Relaxed structures: P42/mnm MgF2(100) on P4/nmm LaOBr(001)

6 cells of MgF2(100) on 5 of LaOBr(001), with [010] along [120]; the film is strained by +2.0% and +1.0% in the plane and −1.5% along its normal. The learned potential PET-MAD placed the film on the substrate, for up to three pairs of terminations. DFT then relaxed up to 6 Å on each side of the interface, with the rest of the substrate held and the rest of the film rigid, and the same atoms of each slab alone.

The strained slab of P42/mnm MgF2(100) alone (96 F and 48 Mg atoms), relaxed in r2SCAN+rVV10:
144
Lattice="4.1433 8.2866 0 -8.2866 4.1433 0 0 0 32" pbc="T T F"
F 1.116 2.943 7.076
F -1.646 4.324 7.076
F -4.408 5.704 7.076
F 3.187 7.085 7.077
F 0.425 8.466 7.076
F -2.337 9.848 7.076
Mg 0.003 4.168 8.025
Mg -2.76 5.549 8.025
Mg -5.522 6.931 8.025
Mg 2.074 8.311 8.025
Mg -0.688 9.693 8.025
Mg -3.45 11.074 8.025
F -0.208 0.294 8.874
F -2.971 1.675 8.874
F -5.733 3.056 8.874
F 1.863 4.437 8.874
F -0.899 5.818 8.874
F -3.661 7.199 8.874
F -0.583 2.998 9.461
F -3.345 4.378 9.461
F -6.107 5.76 9.461
F 1.489 7.141 9.461
F -1.273 8.522 9.461
F -4.036 9.903 9.461
Mg 0.378 1.467 10.328
Mg -2.384 2.848 10.329
Mg -5.146 4.229 10.328
Mg 2.45 5.61 10.329
Mg -0.313 6.991 10.329
Mg -3.075 8.372 10.328
F -1.415 1.333 11.216
F -4.178 2.714 11.216
F -6.94 4.095 11.216
F 0.656 5.476 11.217
F -2.106 6.857 11.216
F -4.868 8.238 11.216
F 1.003 2.717 11.72
F -1.759 4.099 11.72
F -4.522 5.48 11.72
F 3.074 6.861 11.72
F 0.312 8.242 11.72
F -2.45 9.623 11.72
Mg 0.031 4.227 12.611
Mg -2.732 5.608 12.611
Mg -5.494 6.989 12.611
Mg 2.102 8.37 12.611
Mg -0.66 9.751 12.611
Mg -3.422 11.132 12.611
F -0.252 0.205 13.5
F -3.014 1.586 13.5
F -5.777 2.967 13.5
F 1.82 4.348 13.5
F -0.943 5.729 13.5
F -3.705 7.111 13.5
F -0.597 2.967 13.982
F -3.36 4.348 13.982
F -6.122 5.729 13.982
F 1.474 7.111 13.982
F -1.288 8.492 13.982
F -4.05 9.873 13.982
Mg 0.376 1.464 14.871
Mg -2.386 2.846 14.871
Mg -5.148 4.227 14.871
Mg 2.448 5.608 14.871
Mg -0.315 6.989 14.871
Mg -3.077 8.37 14.871
F -1.413 1.342 15.76
F -4.175 2.723 15.76
F -6.937 4.104 15.76
F 0.659 5.486 15.76
F -2.103 6.867 15.76
F -4.866 8.248 15.76
F 1.003 2.723 16.242
F -1.759 4.104 16.242
F -4.521 5.486 16.242
F 3.075 6.867 16.242
F 0.313 8.248 16.242
F -2.45 9.629 16.242
Mg 0.031 4.227 17.131
Mg -2.732 5.608 17.131
Mg -5.494 6.989 17.131
Mg 2.102 8.37 17.131
Mg -0.66 9.751 17.131
Mg -3.422 11.132 17.131
F -0.252 0.205 18.02
F -3.014 1.586 18.02
F -5.777 2.967 18.02
F 1.82 4.348 18.02
F -0.943 5.729 18.02
F -3.705 7.111 18.02
F -0.597 2.967 18.502
F -3.36 4.348 18.502
F -6.122 5.729 18.502
F 1.474 7.111 18.502
F -1.288 8.492 18.502
F -4.05 9.873 18.502
Mg 0.376 1.464 19.391
Mg -2.386 2.846 19.391
Mg -5.148 4.227 19.391
Mg 2.448 5.608 19.391
Mg -0.315 6.989 19.391
Mg -3.077 8.37 19.391
F -1.415 1.335 20.282
F -4.177 2.716 20.282
F -6.939 4.097 20.282
F 0.657 5.478 20.282
F -2.106 6.859 20.282
F -4.868 8.24 20.282
F 0.999 2.71 20.785
F -1.763 4.091 20.785
F -4.525 5.472 20.785
F 3.071 6.854 20.785
F 0.309 8.235 20.785
F -2.453 9.616 20.785
Mg 0.031 4.226 21.668
Mg -2.731 5.607 21.668
Mg -5.493 6.988 21.668
Mg 2.103 8.369 21.668
Mg -0.66 9.75 21.668
Mg -3.422 11.131 21.668
F -0.238 0.232 22.546
F -3.001 1.613 22.546
F -5.763 2.994 22.546
F 1.833 4.375 22.546
F -0.929 5.756 22.546
F -3.691 7.137 22.546
F -0.555 3.053 23.129
F -3.317 4.434 23.129
F -6.08 5.815 23.129
F 1.516 7.196 23.129
F -1.246 8.577 23.129
F -4.008 9.958 23.129
Mg 0.348 1.406 23.979
Mg -2.414 2.787 23.979
Mg -5.176 4.168 23.979
Mg 2.42 5.549 23.979
Mg -0.342 6.93 23.979
Mg -3.104 8.312 23.979
F -1.293 1.576 24.948
F -4.055 2.957 24.948
F -6.817 4.338 24.948
F 0.779 5.719 24.948
F -1.984 7.1 24.948
F -4.746 8.481 24.948
